Relaxed surfaces of BiO4ScGa (R-3m)

Miller indices refer to the conventional cell with roughly a = 3.3 Å, c = 56.9 Å. A slab's termination, or an adsorbate's site, needn't be the most stable one. Unless it was free, the lattice is the bulk crystal's, which may come from another functional.

A (01-12) slab (16 Bi, 16 Ga, 64 O and 16 Sc atoms), relaxed in r2SCAN with the first 44 atoms held:
112
Lattice="6.7266 0 0 3.3633 19.0878 0 0 0 26.5784" pbc="T T F"
Sc 3.363 16.52 11.218
Sc 6.727 16.52 11.218
O 3.363 13.692 11.507
O 6.727 13.692 11.507
O 1.682 3.264 11.598
O 5.045 3.264 11.598
Bi 1.682 0.889 11.84
Bi 5.045 0.889 11.84
Bi 3.363 10.433 11.84
Bi 6.727 10.433 11.84
O 5.045 17.602 12.083
O 8.408 17.602 12.083
O 3.363 7.174 12.174
O 6.727 7.174 12.174
Sc 3.363 4.346 12.463
Sc 6.727 4.346 12.463
O 1.682 9.23 12.939
O 5.045 9.23 12.939
Ga 1.682 7.289 13.138
Ga 5.045 7.289 13.138
O 3.363 15.783 13.245
O 6.727 15.783 13.245
O 1.682 5.379 13.333
O 5.045 5.379 13.333
Ga 3.363 13.873 13.441
Ga 6.727 13.873 13.441
O 3.363 11.932 13.639
O 6.727 11.932 13.639
Sc 5.045 16.816 14.116
Sc 8.408 16.816 14.116
O 5.045 13.988 14.405
O 8.408 13.988 14.405
O 3.363 3.56 14.495
O 6.727 3.56 14.495
Bi 3.363 1.185 14.738
Bi 6.727 1.185 14.738
Bi 5.045 10.729 14.738
Bi 8.408 10.729 14.738
O 3.363 17.898 14.981
O 6.727 17.898 14.981
O 1.682 7.47 15.071
O 5.045 7.47 15.071
Sc 1.682 4.642 15.36
Sc 5.045 4.642 15.36
O 3.24 11.724 7.425
O 6.855 11.73 7.415
O 3.399 15.237 7.427
O 6.694 15.241 7.427
Ga 3.386 13.469 7.812
Ga 6.707 13.473 7.809
Bi 8.406 10.675 8.316
Sc 8.41 16.03 8.522
Sc 5.045 16.053 8.537
Bi 5.047 9.021 8.621
O 8.41 13.703 8.725
O 5.048 13.538 8.763
Bi 3.307 0.768 8.92
Bi 6.786 0.776 8.895
O 3.297 3 8.972
O 6.796 3.009 8.961
O 3.361 17.19 9.22
O 6.729 17.192 9.22
O 5.05 6.987 9.259
O 1.681 6.622 9.455
Sc 5.046 3.885 9.72
Sc 1.682 4.14 9.718
O 3.456 8.971 9.949
O 6.63 8.978 9.965
Ga 3.318 6.961 10.257
Ga 6.771 6.959 10.259
O 8.403 11.59 10.332
O 3.487 5.083 10.512
O 6.606 5.08 10.516
O 5.045 15.442 10.477
O 8.408 15.479 10.492
Ga 5.044 13.453 10.645
Ga 8.41 13.539 10.609
O 5.049 11.541 10.832
O 6.723 9.621 15.746
Ga 6.728 7.709 15.933
Ga 3.362 7.623 15.97
O 3.364 5.683 16.087
O 6.726 5.72 16.102
O 5.166 16.082 16.063
O 8.285 16.079 16.066
O 3.369 9.572 16.246
Ga 5 14.202 16.319
Ga 8.453 14.201 16.321
O 5.142 12.184 16.613
O 8.316 12.191 16.63
Sc 3.363 17.022 16.861
Sc 6.726 17.277 16.859
O 3.364 14.54 17.123
O 6.721 14.175 17.32
O 1.684 3.972 17.358
O 5.042 3.97 17.358
O 4.976 18.153 17.617
O 8.475 18.162 17.606
Bi 1.623 1.298 17.683
Bi 5.101 1.306 17.659
O 6.724 7.624 17.816
O 3.362 7.459 17.853
Sc 6.726 5.109 18.041
Bi 6.724 12.141 17.958
Sc 3.362 5.132 18.056
Bi 3.365 10.487 18.263
Ga 1.659 7.692 18.766
Ga 5.064 7.689 18.769
O 1.646 5.924 19.152
O 5.078 5.921 19.152
O 1.805 9.438 19.153
O 4.917 9.432 19.163

A (01-15) slab (16 Bi, 16 Ga, 64 O and 16 Sc atoms), relaxed in r2SCAN with the first 50 atoms held:
112
Lattice="6.7266 0 0 1.6817 19.5995 0 0 0 26.1878" pbc="T T F"
O 3.363 10.449 11.083
O 6.727 10.449 11.083
O 1.682 14.401 11.092
O 5.045 14.401 11.092
Ga 3.363 3.636 11.346
Ga 6.727 3.636 11.346
O 1.682 8.302 11.537
O 5.045 8.302 11.537
Sc 1.682 0.625 11.578
Sc 5.045 0.625 11.578
Bi 1.682 16.714 11.683
Bi 5.045 16.714 11.683
O 3.363 5.526 11.829
O 6.727 5.526 11.829
Sc 3.363 13.203 11.788
Sc 6.727 13.203 11.788
Ga 1.682 10.192 12.02
Ga 5.045 10.192 12.02
O 1.682 3.379 12.282
O 5.045 3.379 12.282
O 1.682 19.027 12.274
O 5.045 19.027 12.274
O 1.682 12.053 12.496
O 5.045 12.053 12.496
Bi 1.682 6.553 13.094
Bi 5.045 6.553 13.094
O 1.682 1.054 13.692
O 5.045 1.054 13.692
O 1.682 9.727 13.905
O 5.045 9.727 13.905
O 3.363 13.679 13.914
O 6.727 13.679 13.914
Ga 1.682 2.914 14.168
Ga 5.045 2.914 14.168
O 3.363 7.581 14.359
O 6.727 7.581 14.359
Sc 1.682 19.503 14.4
Sc 5.045 19.503 14.4
Bi 3.363 15.992 14.505
Bi 6.727 15.992 14.505
Sc 1.682 12.481 14.609
Sc 5.045 12.481 14.609
O 1.682 4.804 14.651
O 5.045 4.804 14.651
Ga 3.363 9.471 14.842
Ga 6.727 9.471 14.842
O 3.363 2.658 15.104
O 6.727 2.658 15.104
O 3.363 18.305 15.096
O 6.727 18.305 15.096
Bi 5.001 9.266 7.251
O 1.677 2.46 8.004
O 5.055 2.5 8.017
O 5.078 11.141 8.201
O 1.582 5.964 8.309
O 5.149 6.043 8.418
O 6.563 8.96 8.546
O 1.662 11.461 8.499
O 3.29 15.037 8.517
O 6.795 15.034 8.504
Ga 1.694 4.188 8.56
Ga 5.036 4.23 8.598
O 3.446 9.139 8.624
Bi 3.291 17.24 8.794
Bi 6.787 17.251 8.763
Sc 6.725 1.447 8.927
Sc 3.367 1.475 8.933
Sc 1.664 13.793 9.098
Sc 5.052 14.062 9.139
Ga 6.772 10.926 9.241
Ga 3.308 10.997 9.224
O 1.679 0.24 9.468
O 5.047 0.244 9.456
O 3.363 3.951 9.485
O 6.729 4.007 9.515
Bi 6.799 6.849 9.547
O 3.491 12.782 9.76
O 6.592 12.77 9.769
Bi 3.377 7.618 10.3
O 3.365 1.763 10.929
O 6.725 1.766 10.921
O 3.362 11.344 15.258
O 6.728 11.341 15.267
Bi 3.349 5.489 15.887
O 0.135 0.336 16.419
O 3.235 0.325 16.428
Bi 6.654 6.257 16.641
O 6.724 9.099 16.673
O 3.364 9.156 16.703
O 1.68 12.863 16.732
O 5.047 12.867 16.72
Ga 6.682 2.181 16.946
Ga 3.418 2.109 16.964
Sc 3.356 18.644 17.049
Sc 6.745 18.913 17.09
Sc 3.36 11.632 17.255
Sc 6.728 11.66 17.261
Bi 1.621 15.455 17.425
Bi 5.118 15.466 17.394
O 3.281 3.968 17.564
O 6.891 4.146 17.641
Ga 1.691 8.876 17.59
Ga 5.032 8.918 17.628
O 5.065 1.646 17.689
O 1.613 17.672 17.684
O 5.119 17.669 17.67
O 1.578 7.063 17.77
O 5.145 7.143 17.878
O 1.648 1.965 17.987
O 1.672 10.607 18.171
O 5.05 10.646 18.183
Bi 1.726 3.84 18.936

A (0001) slab (4 Bi, 4 Ga, 16 O and 4 Sc atoms), relaxed in r2SCAN with the first 14 atoms held:
28
Lattice="3.3633 0 0 0 5.8254 0 0 0 33.8887" pbc="T T F"
O 0 1.942 12.63
O 1.682 4.855 12.63
Sc 0 0 13.569
Sc 1.682 2.913 13.569
O 1.682 0.971 14.557
O 0 3.884 14.557
Bi 1.682 0.971 16.944
Bi 0 3.884 16.944
O 1.682 0.971 19.332
O 0 3.884 19.332
Sc 0 1.942 20.32
Sc 1.682 4.855 20.32
O 0 0 21.259
O 1.682 2.913 21.259
Bi 0 0.146 7.83
O 1.682 5.03 8.745
O 0 1.888 8.777
Ga 0 1.971 10.672
Ga 1.682 4.839 10.738
O 0 5.788 10.704
O 1.682 2.942 10.758
O 1.682 4.825 23.131
O 0 1.979 23.185
Ga 1.682 2.928 23.15
Ga 0 5.796 23.217
O 0 0.054 25.111
O 1.682 2.737 25.143
Bi 0 1.796 26.059

A (0 1 -1 11) slab (10 Bi, 10 Ga, 40 O and 10 Sc atoms), relaxed in r2SCAN with the first 23 atoms held:
70
Lattice="3.3633 0 0 1.6817 21.7861 0 0 0 27.3751" pbc="T T F"
Sc 3.363 15.512 11.719
O 1.682 14.218 12.105
O 3.363 4.468 12.191
O 1.682 6.659 12.309
Bi 1.682 18.93 12.527
O 3.363 9.416 12.746
O 1.682 11.607 12.864
O 3.363 1.857 12.95
Sc 1.682 0.562 13.336
Ga 3.363 11.116 13.702
O 1.682 21.011 13.698
Bi 3.363 7.323 13.797
Ga 3.363 3.53 13.891
O 3.363 15.422 13.896
Sc 1.682 14.084 14.258
O 3.363 12.79 14.643
O 1.682 3.04 14.73
O 3.363 5.231 14.848
Bi 3.363 17.502 15.066
O 1.682 7.988 15.285
O 3.363 10.179 15.403
O 1.682 0.429 15.489
Sc 1.682 20.921 15.875
Bi 3.363 0.562 7.322
O 3.363 13.402 7.415
O 1.682 15.96 7.585
Ga 3.363 15.121 7.873
O 3.363 4.879 7.957
Bi 3.363 11.652 8.481
O 3.363 2.28 8.639
Sc 1.682 3.763 8.57
Ga 3.363 6.364 9.073
O 3.363 18.304 9.126
Sc 1.682 17.081 9.37
O 3.363 8.111 9.483
O 3.363 15.697 9.678
O 1.682 5.729 9.756
Bi 3.363 20.374 9.837
O 1.682 10.862 10.096
O 3.363 12.839 10.338
O 1.682 3.277 10.518
Sc 3.363 1.958 10.878
Bi 1.682 8.924 11.018
O 1.682 0.681 11.175
Ga 1.682 12.528 11.21
Ga 1.682 4.982 11.523
O 1.682 16.874 11.491
Ga 1.682 9.749 16.094
O 3.363 19.573 16.104
Ga 1.682 2.113 16.36
O 1.682 14.129 16.395
Bi 1.682 5.953 16.588
Sc 3.363 12.786 16.822
O 1.682 11.469 16.99
O 3.363 1.977 17.189
O 1.682 3.839 17.67
Bi 1.682 16.139 17.68
O 1.682 8.947 17.792
O 1.682 20.875 17.878
O 3.363 6.681 18.036
Sc 3.363 19.446 18.247
O 1.682 18.262 18.416
Ga 3.363 8.463 18.557
O 3.363 12.411 18.838
Bi 3.363 3.267 19.012
Sc 1.682 11.175 19.014
O 3.363 9.881 19.665
Ga 1.682 21.518 19.651
O 3.363 1.484 20.016
O 3.363 20.695 19.969
